Relaxed structures: In0.3125Ga0.6875As/In0.125Al0.3125Ga0.5625As on In0.25Ga0.75As(001)

Each layer is strained to the substrate's lattice, and an alloy is one quasirandom cell.

Bulk In0.3125Ga0.6875As, strained in its (001) plane (16 As, 11 Ga and 5 In atoms), relaxed in r2SCAN+rVV10:
32
Lattice="8.1459 0 0 0 8.1459 0 0 0 11.6381" pbc="T T T"
In 0.008 4.109 0.726
Ga 4.071 4.114 0.727
In 0.01 8.105 0.727
In 4.066 8.113 0.728
As 6.018 4.182 2.201
As 2.128 4.073 2.27
As 6.112 8.041 2.295
As 2.038 0.005 2.363
Ga 2.057 2.056 3.728
In 6.097 2.06 3.711
Ga 2.054 6.094 3.713
Ga 6.094 6.089 3.709
As 4.088 6.107 5.118
As 8.132 6.091 5.095
As 0.089 2.047 5.201
As 3.988 2.038 5.225
Ga 4.074 4.105 6.546
Ga 8.144 4.101 6.544
Ga 4.072 8.112 6.547
Ga 8.144 8.11 6.546
As 2.037 4.172 7.893
As 2.048 8.043 7.916
As 6.092 0.001 7.974
As 6.106 4.072 7.951
In 2.056 2.05 9.385
Ga 6.086 2.054 9.386
Ga 2.054 6.091 9.369
Ga 6.09 6.093 9.372
As 0.013 6.107 10.707
As 8.048 2.033 10.822
As 4.057 6.022 10.8
As 4.164 2.132 10.916

Bulk In0.125Al0.3125Ga0.5625As, strained in its (001) plane (5 Al, 16 As, 9 Ga and 2 In atoms), relaxed in r2SCAN+rVV10:
32
Lattice="8.1459 0 0 0 8.1459 0 0 0 11.3234" pbc="T T T"
Ga 4.091 0.02 0.735
Al 8.132 0.018 0.731
Ga 4.088 4.057 0.73
Ga 8.129 4.055 0.726
As 2.036 -0.001 2.125
As 6.113 0.012 2.149
As 2.049 4.074 2.102
As 6.097 4.063 2.125
Al 2.058 2.053 3.506
Ga 6.093 2.054 3.513
Al 2.056 6.093 3.515
Al 6.091 6.094 3.523
As 8.139 2.124 4.842
As 4.087 2.033 4.93
As 0.001 6.013 4.866
As 4.073 6.11 4.955
In 8.125 0.011 6.348
Ga 4.089 4.054 6.344
Ga 8.126 4.052 6.339
Al 4.094 0.015 6.354
As 2.033 3.983 7.7
As 2.132 0.098 7.784
As 6.107 4.071 7.785
As 6.016 8.142 7.872
Ga 2.05 2.061 9.22
Ga 6.096 2.054 9.226
In 2.045 6.092 9.222
Ga 6.093 6.089 9.232
As 0.001 2.038 10.617
As 4.073 2.053 10.638
As 4.161 6.1 10.719
As 8.051 6.11 10.701

A superlattice of the two layers (9 Al, 48 As, 28 Ga and 11 In atoms), relaxed in r2SCAN:
96
Lattice="8.1459 0 0 0 8.1459 0 0 0 34.4423" pbc="T T T"
In 0.032 4.095 0.756
Ga 4.04 4.098 0.755
In 0.04 8.124 0.755
In 4.038 8.129 0.754
As 6.015 4.164 2.198
As 2.127 4.074 2.323
As 6.112 8.054 2.288
As 2.039 0.004 2.416
In 6.098 2.058 3.727
Ga 6.093 6.089 3.7
Ga 2.057 2.055 3.771
Ga 2.053 6.093 3.753
As 4.099 6.106 5.134
As 8.121 6.091 5.112
As 0.083 2.047 5.226
As 3.996 2.037 5.25
Ga 4.08 4.105 6.564
Ga 8.141 4.103 6.564
Ga 4.079 8.11 6.566
Ga 8.141 8.109 6.564
As 2.039 4.171 7.907
As 2.049 8.043 7.929
As 6.094 0.001 7.994
As 6.107 4.071 7.971
In 2.058 2.048 9.404
Ga 6.088 2.054 9.404
Ga 2.055 6.091 9.38
Ga 6.093 6.093 9.386
As 0.014 6.105 10.718
As 8.047 2.034 10.841
As 4.061 6.024 10.809
As 4.169 2.131 10.934
In 0.007 4.112 12.38
Ga 4.078 4.118 12.374
In 0.009 8.1 12.376
In 4.075 8.109 12.381
As 2.135 4.075 13.906
As 6.019 4.193 13.86
As 2.04 0.005 14
As 6.118 8.027 13.956
In 6.104 2.06 15.348
Ga 2.055 6.093 15.345
Ga 2.06 2.058 15.355
Ga 6.096 6.086 15.394
As 3.986 2.03 16.85
As 0.102 2.055 16.83
As 0.017 6.089 16.756
As 4.06 6.111 16.779
Ga 0.032 4.09 18.199
Ga 4.049 4.087 18.175
Al 0.029 8.129 18.17
Ga 4.047 8.126 18.205
As 6.095 4.087 19.534
As 2.059 4.092 19.606
As 2.027 8.123 19.624
As 6.119 8.131 19.555
Ga 6.093 2.052 20.911
Al 2.058 2.049 20.969
Al 2.057 6.093 21.016
Al 6.091 6.093 20.965
As 8.124 2.123 22.275
As 8.132 6.012 22.325
As 4.102 2.03 22.363
As 4.088 6.112 22.416
Al 4.102 0.019 23.8
In 8.115 0.016 23.794
Ga 4.097 4.049 23.788
Ga 8.115 4.045 23.78
As 2.029 3.981 25.135
As 2.132 0.101 25.22
As 6.108 4.069 25.233
As 6.014 8.143 25.322
Ga 2.048 2.061 26.656
Ga 6.096 2.053 26.666
In 2.042 6.092 26.661
Ga 6.092 6.088 26.679
As 8.143 2.031 28.052
As 4.074 2.06 28.069
As 8.048 6.12 28.146
As 4.159 6.093 28.162
Ga 4.093 0.028 29.476
Al 8.123 0.026 29.508
Ga 4.093 4.051 29.505
Ga 8.122 4.05 29.471
As 2.029 4.065 30.843
As 2.054 0.014 30.864
As 6.087 0.026 30.921
As 6.113 4.055 30.9
Al 2.051 6.097 32.22
Al 2.052 2.055 32.259
Ga 6.087 2.056 32.319
Al 6.086 6.099 32.277
As 0.018 2.037 33.619
As 0.021 6.111 33.562
As 4.049 2.133 33.712
As 4.041 6.017 33.658
